Relaxed structures: amorphous Ge26As18Se56

A learned potential made each cell by melting and quenching, and DFT then relaxed it at 0 K.

A cell of the glass, with its volume free (18 As, 26 Ge and 56 Se atoms), relaxed in r2SCAN+rVV10:
100
Lattice="14.2517 0 0 0 14.2517 0 0 0 14.2517" pbc="T T T"
Se 12.956 2.736 0.164
Se 3.117 2.365 0.317
Se 5.598 6.709 0.301
Ge 11.033 1.35 0.603
As 12.717 6.634 0.572
Ge 6.643 4.598 0.791
Se 9.025 4.96 1.105
Se 2.257 5.691 1.134
Se 12.068 13.55 1.152
Ge 5.302 1.544 1.392
As 12.8 4.431 1.827
Se 6.381 10.014 1.752
Ge 8.502 8.366 1.951
Se 10.241 10.137 2.137
As 7.115 12.285 2.072
Ge 1.677 13.751 2.118
Se 9.486 1.859 2.325
As 0.959 4.334 2.615
Se 5.724 3.76 2.724
Se 1.351 11.466 2.732
Se 3.497 8.148 2.83
Se 3.685 0.362 3.246
Ge 12.502 0.151 3.319
Se 0.448 0.964 3.582
Ge 5.415 12.982 3.652
Ge 5.355 9.267 3.851
Se 10.789 6.874 3.963
As 11.141 2.115 4.052
Se 0.34 6.116 4.159
Ge 10.997 9.255 4.187
As 8.55 12.545 4.186
Se 13.447 9.267 4.377
Se 6.987 0.122 4.73
Ge 2.456 7.069 4.692
Se 6.787 7.524 4.717
Ge 14.21 11.552 4.65
Se 12.064 12.546 4.698
Se 4.698 11.209 5.092
Se 8.54 4.513 5.245
As 7.892 10.726 5.654
Se 3.697 5.346 5.778
Se 10.18 1.017 5.949
As 9.866 6.34 6.137
Se 1.989 8.774 6.249
Se 10.165 10.139 6.19
Se 0.672 3.251 6.408
Ge 5.4 6.793 6.528
As 11.644 4.591 6.661
Ge 13.856 8.327 6.767
As 1.211 12.012 6.766
Ge 9.662 3.17 6.885
Se 14.084 13.895 7.342
Se 3.647 0.652 7.431
Ge 1.419 1.36 7.687
Se 4.88 8.809 7.719
Se 6.666 1.82 7.805
Se 13.959 10.537 8.03
Se 6.692 5.775 8.255
Ge 0.353 4.227 8.559
Se 6.587 11.791 8.677
As 4.532 2.475 8.812
Se 1.728 6.191 8.89
As 8.42 2.906 9.027
Se 12.32 4.824 8.956
Ge 6.606 8.001 9.133
Se 10.696 11.813 9.136
Se 8.857 8.655 9.206
Se 9.65 0.883 9.52
Ge 8.549 10.959 9.712
Se 1.106 2.357 9.86
Ge 1.101 9.141 9.951
Se 12.985 8.695 10.565
As 4.175 0.972 10.943
Ge 6.087 12.322 11.046
Se 12.769 14.19 11.089
As 11.141 1.742 11.206
Ge 2.23 5.739 11.177
Se 5.435 8.463 11.159
Se 1.129 11.55 11.204
Se 6.47 0.404 11.28
Se 4.402 4.872 11.384
As 11.258 12.369 11.423
Se 8.123 5.661 11.587
Ge 13.12 10.744 11.733
Se 8.082 11.399 11.993
Se 0.521 4.468 12.202
Se 2.042 7.783 12.465
Ge 4.347 2.789 12.603
Ge 6.843 7.353 12.661
Se 4.452 11.554 12.673
Se 11.729 5.917 12.768
Se 9.664 1.011 12.968
Se 6.652 2.887 13.346
Ge 9.513 6.195 13.429
Se 8.813 8.542 13.575
As 1.56 11.22 13.61
As 4.01 13.748 13.627
Ge 0.669 6.288 13.78
As 1.575 13.738 13.864
Se 13.492 10.472 14.056

A cell of the glass, with its volume free (18 As, 26 Ge and 56 Se atoms), relaxed in r2SCAN+rVV10:
100
Lattice="14.4992 0 0 0 14.4992 0 0 0 14.4992" pbc="T T T"
As 8.619 0.13 0.007
As 6.512 9.14 0.026
Se 5.081 6.291 0.531
Se 5.061 1.011 0.619
Se 11.205 8.006 0.714
As 1.356 7.531 1.009
As 4.351 9.653 1.121
Se 2.231 3.47 1.163
Ge 6.528 4.484 1.165
Se 11.769 1.755 1.256
Se 0.529 14.312 1.292
Ge 3.001 5.713 1.502
Se 11.595 12.365 1.578
Se 8.719 5.327 1.676
Se 8.076 9.563 1.792
As 5.106 11.872 1.848
Ge 12.82 14.311 2.165
As 9.015 0.734 2.453
Ge 5.48 1.525 2.898
As 9.678 12.84 2.893
Se 11.732 4.534 3.28
As 14.059 5.108 3.25
Se 6.405 3.645 3.369
As 6.822 10.831 3.367
Ge 2.41 3.344 3.54
Se 3.493 12.233 3.581
Se 6.978 14.388 3.668
Se 3.364 5.506 3.873
Se 5.425 8.969 4.242
Se 3.519 1.374 4.281
Se 12.879 0.146 4.486
Se 10.427 9.454 4.537
Se 14.014 7.109 4.597
Se 0.332 3.297 4.67
Ge 11.009 13.188 4.917
Ge 4.319 10.781 5.317
As 12.036 10.985 5.545
Ge 11.216 4.94 5.557
Se 9.105 5.987 5.672
As 2.546 7.529 6.086
Se 2.154 10.103 6.292
Ge 7.711 10.734 6.272
Ge 9.933 8.077 6.432
Se 9.702 14.337 6.519
As 13.123 6.085 6.582
Se 11.253 2.857 6.731
Ge 5.652 2.703 6.85
Se 5.563 11.643 7.123
Se 4.696 7.134 7.152
Se 3.232 3.231 7.453
Ge 9.138 12.286 7.621
Se 11.981 7.844 7.661
Se 8.303 8.906 7.905
As 11.29 11.1 7.874
Se 1.294 6.936 8.044
Se 6.319 0.568 8.111
Se 12.69 13.034 8.164
Ge 2.23 10.56 8.714
Se 2.867 12.803 8.933
Ge 11.566 3.561 8.977
Se 6.403 4.091 9.028
Ge 3.379 7.212 9.129
Se 0.803 1.116 9.248
Se 9.843 5.113 9.444
Se 0.068 9.983 9.438
Ge 4.058 3.782 9.545
Se 13.68 4.396 9.724
Ge 6.384 1.843 10.041
Se 8.926 12.8 9.977
Se 3.752 9.35 10.055
Ge 6.404 12.147 10.098
Se 11.531 1.558 10.246
As 13.533 12.025 10.158
Ge 1.02 13.493 10.267
Ge 13.773 2.214 10.666
Se 3.453 5.643 10.89
Se 7.033 9.778 10.947
Ge 9.543 10.418 10.868
Se 4.225 1.938 11.059
Se 8.295 1.416 11.317
Se 12.269 7.746 11.282
Ge 10.612 6.045 11.462
Se 5.886 12.895 12.434
Se 8.606 6.894 12.463
Se 1.742 13.46 12.525
Se 14.402 2.425 12.938
Se 12.333 13.614 12.928
Ge 7.159 11.001 13.041
Se 11.349 4.652 13.249
Se 9.486 11.243 13.247
As 1.82 8.493 13.25
Ge 14.416 0.102 13.504
As 8.256 2.429 13.538
Se 3.337 10.337 13.541
As 10.886 0.989 13.649
Ge 12.933 7.823 13.58
Se 14.273 9.781 13.667
As 5.861 2.899 13.897
Se 14.373 6.033 14.276
Ge 9.889 6.225 14.345

A cell of the glass, with its volume free (18 As, 26 Ge and 56 Se atoms), relaxed in r2SCAN+rVV10:
100
Lattice="14.3517 0 0 0 14.3517 0 0 0 14.3517" pbc="T T T"
Se 10.864 10.474 0.188
Se 8.16 7.791 0.255
Se 10.302 0.977 0.722
Se 3.84 1.325 0.713
As 0.805 6.602 0.697
As 3.278 6.45 1.132
Ge 11.944 2.661 1.167
Se 5.844 10.727 1.183
As 13.264 13.584 1.333
Se 0.747 4.318 1.492
Ge 9.258 9.348 1.687
As 7.935 11.445 1.94
Se 13.907 1.494 2.112
Se 7.187 1.917 2.303
As 4.897 2.7 2.382
Se 0.417 12.143 2.503
Se 2.788 9.877 2.596
Se 14.323 7.522 2.731
Se 11.535 4.412 2.788
As 2.608 4.801 2.897
As 3.67 7.74 3.175
Se 7.111 5.597 3.299
Se 10.355 7.934 3.269
Se 10.84 0.845 4.048
Ge 7.807 3.396 4.031
Se 3.949 1.274 4.097
Se 11.229 11.58 4.067
As 1.622 6.725 4.225
Ge 10.232 3.159 4.303
Ge 8.34 7.3 4.43
Se 6.852 9.159 4.357
Ge 13.537 11.776 4.499
Ge 2.501 10.368 4.895
Se 8.222 12.882 5.211
Se 3.583 12.411 5.421
Se 0.253 10.004 5.642
As 10.628 9.968 5.834
Ge 8.19 10.554 5.796
Ge 12.252 0.799 5.95
Ge 4.683 2.454 6.014
Se 13.594 2.79 6.008
Se 14.013 13.593 5.957
Se 7.02 2.871 6.231
Se 3.623 4.591 6.173
Se 3.59 8.943 6.441
Se 10.312 3.827 6.611
As 11.097 6.086 6.56
Se 8.891 7.121 6.741
Ge 4.364 11.076 7.261
Ge 9.321 13.111 7.331
Se 0.508 6.027 7.494
Se 10.591 0.745 7.741
Se 3.937 0.932 7.701
Se 10.827 11.303 7.804
As 0.573 2.144 7.887
Ge 2.007 4.187 7.86
Ge 6.793 10.884 7.851
Se 7.497 12.941 8.882
Se 11.269 6.143 9.003
As 3.11 12.076 9.152
Ge 13.512 5.401 9.326
Se 6.885 8.947 9.266
Se 4.833 5.746 9.54
Se 13.69 12.938 9.477
As 1.515 10.236 9.569
Ge 4.387 2.201 9.702
Se 13.682 3.046 9.754
Se 2.94 8.353 9.848
Se 6.736 2.508 9.879
As 3.049 4.269 10.125
As 12.083 0.114 10.589
Ge 4.941 9.376 10.592
Se 12.235 9.507 10.842
Ge 6.419 4.622 10.925
Se 8.23 6.048 10.882
Se 4.735 11.718 10.876
Se 10.228 13.002 10.915
Se 9.877 2.456 11.201
Se 0.143 6.158 11.342
Ge 13.407 11.622 11.422
Se 3.728 0.765 11.519
As 1.356 11.063 11.939
Ge 10.225 4.852 11.958
Ge 13.424 8.053 12.311
Se 7.874 11.035 12.378
Se 5.025 8.214 12.667
Ge 10.199 8.699 12.704
As 11.952 13.145 12.663
Se 5.28 4.199 13.03
Ge 5.156 1.841 13.128
Se 7.186 0.61 13.32
Se 0.9 9.196 13.344
Ge 9.042 2.18 13.367
Se 12.876 3.461 13.556
Ge 6.691 9.463 13.719
Se 0.344 13.725 13.813
Se 11.875 7.29 13.926
Ge 0.635 2.023 14.08
Se 9.032 4.364 14.138
As 9.05 12.151 14.134

A cell of the glass, with its volume free (18 As, 26 Ge and 56 Se atoms), relaxed in r2SCAN+rVV10:
100
Lattice="14.2592 0 0 0 14.2592 0 0 0 14.2592" pbc="T T T"
Se 2.552 4.469 0.133
Se 4.611 1.566 0.345
Se 0.761 7.71 0.372
As 3.21 12.816 0.429
Ge 9.441 3.266 0.656
Se 8.621 8.686 0.7
Ge 4.734 9.755 0.832
As 12.124 0.347 0.97
As 4.741 3.937 1.006
Se 4.757 7.369 1.033
Se 2.595 10.639 1.188
As 10.383 10.043 1.697
Se 11.359 4.156 1.823
Se 8.313 1.55 1.873
As 5.268 13.163 1.86
Se 7.486 5.329 2.11
Se 6.215 11.052 2.232
Se 11.964 8.283 2.292
Se 13.012 12.817 2.443
Ge 8.431 7.406 2.672
Se 0.564 5.689 3.094
Se 1.965 2.602 3.643
Se 3.466 13.6 3.597
As 10.942 13.037 3.666
Ge 10.709 5.043 3.94
As 4.152 1.648 3.977
As 10.493 7.544 4.044
Ge 9.166 1.773 4.079
Ge 2.635 6.014 4.247
Se 4.815 5.097 4.301
Se 3.228 8.279 4.304
Se 7.239 8.403 4.486
Se 11.339 0.972 4.56
Se 0.802 11.035 4.557
Se 8.9 3.921 5.041
Se 7.513 0.422 5.114
Ge 5.251 7.31 5.167
Ge 13.955 5.884 5.324
Ge 0.589 13.436 5.361
Se 4.656 10.701 5.595
As 11.703 11.595 5.612
Se 12.23 4.349 5.673
Se 13.447 8.128 5.816
Ge 1.927 2.89 6.006
Ge 4.603 13.158 6.043
Ge 2.391 10.757 6.238
Se 4.04 1.912 6.45
Se 1.804 5.352 6.49
Se 9.51 11.576 6.617
Se 0.004 1.93 7.018
Se 12.921 13.09 6.966
Ge 8.663 13.764 7.053
Se 2.39 12.921 7.301
Se 7.412 5.786 7.388
As 5.506 7.24 7.649
Se 2.31 8.987 7.85
As 6.862 9.347 7.769
Ge 0.036 8.254 8.057
Se 10.055 1.006 8.179
Se 6.567 13.456 8.199
Se 10.419 7.22 8.755
Se 13.931 6.167 9.08
Se 13.144 10.035 9.151
Ge 0.545 2.152 9.342
Se 5.39 10.253 9.439
Ge 8.448 8.396 9.458
Se 2.363 3.58 9.64
Ge 8.216 1.76 9.7
Ge 7.406 5.101 9.696
Se 5.474 3.76 9.801
As 6.85 12.016 10.157
Se 0.821 14.191 10.209
Se 9.33 3.926 10.274
Ge 11.465 8.732 10.256
Se 12.916 2.778 10.684
Se 9.569 10.106 10.729
As 1.662 8.718 10.802
Se 7.152 7.069 10.999
Ge 1.041 5.21 11.069
As 2.038 11.19 11.15
Se 5.203 13.505 11.267
Se 11.463 13.452 11.402
Se 3.154 6.981 11.551
Ge 13.385 0.655 11.68
Ge 9.439 0.79 11.827
As 5.906 2.612 11.917
Se 12.3 7.707 12.274
As 3.683 1.747 12.432
Ge 0.096 8.84 12.647
Ge 4.025 11.859 12.551
Se 0.161 11.237 12.726
Se 5.472 9.997 12.859
Se 10.833 2.293 13.221
As 5.846 4.744 13.244
Se 8.553 13.361 13.347
Ge 10.867 12.979 13.757
Se 14.147 0.518 13.91
Se 11.391 10.647 13.866
Ge 2.85 6.787 13.989
As 8.162 5.204 14.055

A cell of the glass, with its volume free (18 As, 26 Ge and 56 Se atoms), relaxed in r2SCAN+rVV10:
100
Lattice="14.2188 0 0 0 14.2188 0 0 0 14.2188" pbc="T T T"
Ge 8.359 1.006 0.245
Ge 8.648 11.561 0.249
Ge 0.946 0.45 0.319
Se 4.961 10.751 0.43
Se 11.009 11.47 0.4
As 11.484 2.971 0.46
Se 4.494 5.186 0.612
Ge 14.114 7.692 0.62
Ge 8.463 7.446 0.718
Ge 4.383 1.091 0.975
Se 6.318 2.459 0.984
Se 2.322 2.277 1.171
Se 1.571 12.517 1.181
Se 13.087 0.403 1.463
As 12.006 6.712 1.655
Se 10.476 8.547 1.912
Se 1.348 8.737 2.191
Se 9.301 0.263 2.372
Ge 5.581 11.85 2.418
As 10.032 2.546 2.549
Se 6.831 7.882 2.513
Se 7.952 11.513 2.556
Se 4.7 13.986 2.93
Se 13.666 3.24 3.815
As 7.423 5.038 3.789
Se 12.86 6.593 3.89
Ge 14.058 8.633 4.015
Se 3.447 6.277 4.095
Se 4.421 10.561 4.055
Ge 8.589 8.491 4.166
As 0.989 1.457 4.262
Ge 11.651 2.085 4.383
Se 12.643 10.534 4.357
Se 7.717 2.705 4.56
Se 12.118 14.009 4.875
Se 4.531 2.689 4.966
Ge 5.241 4.984 5
Se 8.754 6.255 5.315
Se 1.416 12.716 5.547
Ge 2.302 3.098 5.558
As 1.797 5.515 5.59
Se 1.155 8.876 5.995
As 5.547 11.353 6.016
Ge 14.164 10.924 6.143
As 14.093 0.309 6.174
Se 8.615 14.126 6.302
Se 11.062 3.141 6.439
Se 6.61 9.217 6.388
Ge 8.849 2.297 6.599
Se 10.09 10.506 6.868
Se 5.299 5.63 7.324
As 3.449 10.945 7.414
As 3.008 5.456 7.841
Se 2.564 2.959 8.059
Ge 8.157 9.917 8.118
Se 13.432 11.594 8.309
Se 14.045 5.368 8.425
Se 12 7.816 8.356
As 7.729 3.206 8.648
Ge 8.052 13.98 8.572
Ge 11.59 10.118 8.667
Se 3.531 13.006 8.675
Se 6.295 1.325 8.989
Se 4.466 9.671 9.245
Se 13.282 1.546 9.254
Se 7.3 11.865 9.353
Ge 0.544 3.381 9.612
Se 10.02 0.388 9.773
Se 8.031 8.087 9.76
Se 1.284 8.416 9.82
As 13.502 7.026 10.112
As 10.758 4.276 10.208
As 4.627 11.738 10.402
As 9.084 2.433 10.629
Se 10.778 10.835 10.801
Se 3.973 5.791 11.11
As 4.143 3.393 11.173
Ge 9.453 8.971 11.459
Se 7.377 5.95 11.605
Ge 12.795 1.693 11.657
Se 1.815 3.175 11.709
Se 12.67 4.142 11.719
Se 2.305 11.545 11.729
Ge 9.587 5.417 12.049
Ge 1.515 9.228 12.032
As 0.661 0.425 12.071
Se 13.307 12.788 12.199
Se 10.929 7.379 12.395
Se 4.185 0.048 13.05
As 10.609 1.346 13.021
Ge 5.856 4.068 13.099
Se 13.665 9.356 13.16
Se 7.874 9.583 13.233
Ge 3.051 6.165 13.279
Se 3.331 8.502 13.331
Se 7.551 13.237 13.304
Se 0.747 5.707 13.769
Ge 3.283 12.221 13.866
Ge 11.831 13.592 13.886
Se 9.49 4.378 14.203

A cell of the glass, with its volume free (18 As, 26 Ge and 56 Se atoms), relaxed in r2SCAN+rVV10:
100
Lattice="14.3671 0 0 0 14.3671 0 0 0 14.3671" pbc="T T T"
Se 7.961 9.192 0.146
Ge 11.893 11.727 0.157
Se 9.58 12.285 0.151
Se 2.708 8.721 0.371
Ge 6.794 2.781 0.69
Se -0.001 5.926 0.765
Se 5.304 11.663 0.802
Se 10.996 3.802 0.895
Se 7.272 5.099 0.892
As 1.204 10.475 0.904
As 3.575 4.493 1.012
Se 4.516 2.295 1.109
As 13.11 8.87 1.257
Se 13.397 0.197 1.731
Se 11.039 7.596 1.696
Ge 12.221 5.57 1.836
Ge 9.024 4.15 2.202
As 2.308 12.141 2.287
Se 8.14 1.973 2.503
Se 12.41 11.016 2.457
Ge 14.29 12.722 2.919
Ge 0.719 5.55 3.058
Se 2.48 4.019 3.171
Se 5.732 6.785 3.54
Se 7.15 9.885 3.645
Se 6.192 13.628 3.83
Se 13.032 4.773 3.942
Se 1.272 7.647 4.034
Se 2.961 0.457 4.061
Se 9.524 5.354 4.164
Se 3.135 11.107 4.255
Se 11.156 1.437 4.414
Se 9.782 12.333 4.817
Ge 7.447 11.905 4.886
Ge 7.347 5.885 5.047
As 5.598 8.688 5.073
Se 13.808 12.855 5.227
As 4.244 13.109 5.153
Se 12.009 8.33 5.286
Ge 13.009 0.712 5.679
Se 0.283 2.407 5.763
Ge 14.189 7.765 5.917
Ge 10.093 0.003 6.049
Ge 2.125 0.975 6.209
Se 6.543 3.963 6.199
As 8.992 9.16 6.358
As 7.152 7.605 6.746
Se 0.949 9.63 6.882
Se 6.464 11.633 7.032
Se 8.12 0.714 7.064
Se 3.298 6.319 7.08
Ge 10.817 7.875 7.333
Se 13.962 5.884 7.381
Se 3.808 1.93 7.565
Se 1.612 13.523 7.617
Se 11.87 0.118 7.673
Se 10.249 5.557 7.715
Ge 2.451 8.287 8.106
As 8.098 10.334 8.337
Ge 6.53 4.855 8.427
Se 9.866 11.859 8.723
Ge 9.309 2.343 8.757
Se 4.411 9.419 8.761
Se 11.998 8.936 9.121
Ge 4.301 5.675 9.192
As 2.828 0.482 9.295
As 8.516 6.178 9.312
Ge 13.624 7.214 9.329
Ge 8.208 13.593 9.404
Se 6.684 2.631 9.456
Se 0.417 2.815 9.458
Se 4.968 13.738 9.658
Se 1.318 7.961 10.214
Se 9.775 0.735 10.509
As 4.517 7.784 10.559
Ge 3.482 3.758 10.727
Se 0.073 13.411 10.756
Se 12.55 5.918 10.992
Se 9.137 4.806 11.234
Se 6.821 8.159 11.163
Ge 0.348 1.224 11.293
Ge 14.102 4.187 11.269
Se 7.324 11.972 11.502
Ge 7.159 3.557 11.618
Se 3.497 10.875 11.815
Ge 5.023 12.695 11.802
Se 5.237 4.728 12.321
Se 1.786 5.037 12.25
Se 2.506 1.432 12.533
Se 13.098 2.471 12.574
As 8.91 10.664 12.876
Se 7.735 1.793 13.091
As 1.05 12.23 13.26
Se 12.421 9.684 13.42
As 6.168 8.03 13.476
Ge 4.507 9.906 13.715
As 13.345 13.596 13.903
As 4.813 13.708 14.038
Ge 1.511 3.4 14.227
As 2.363 14.092 14.347
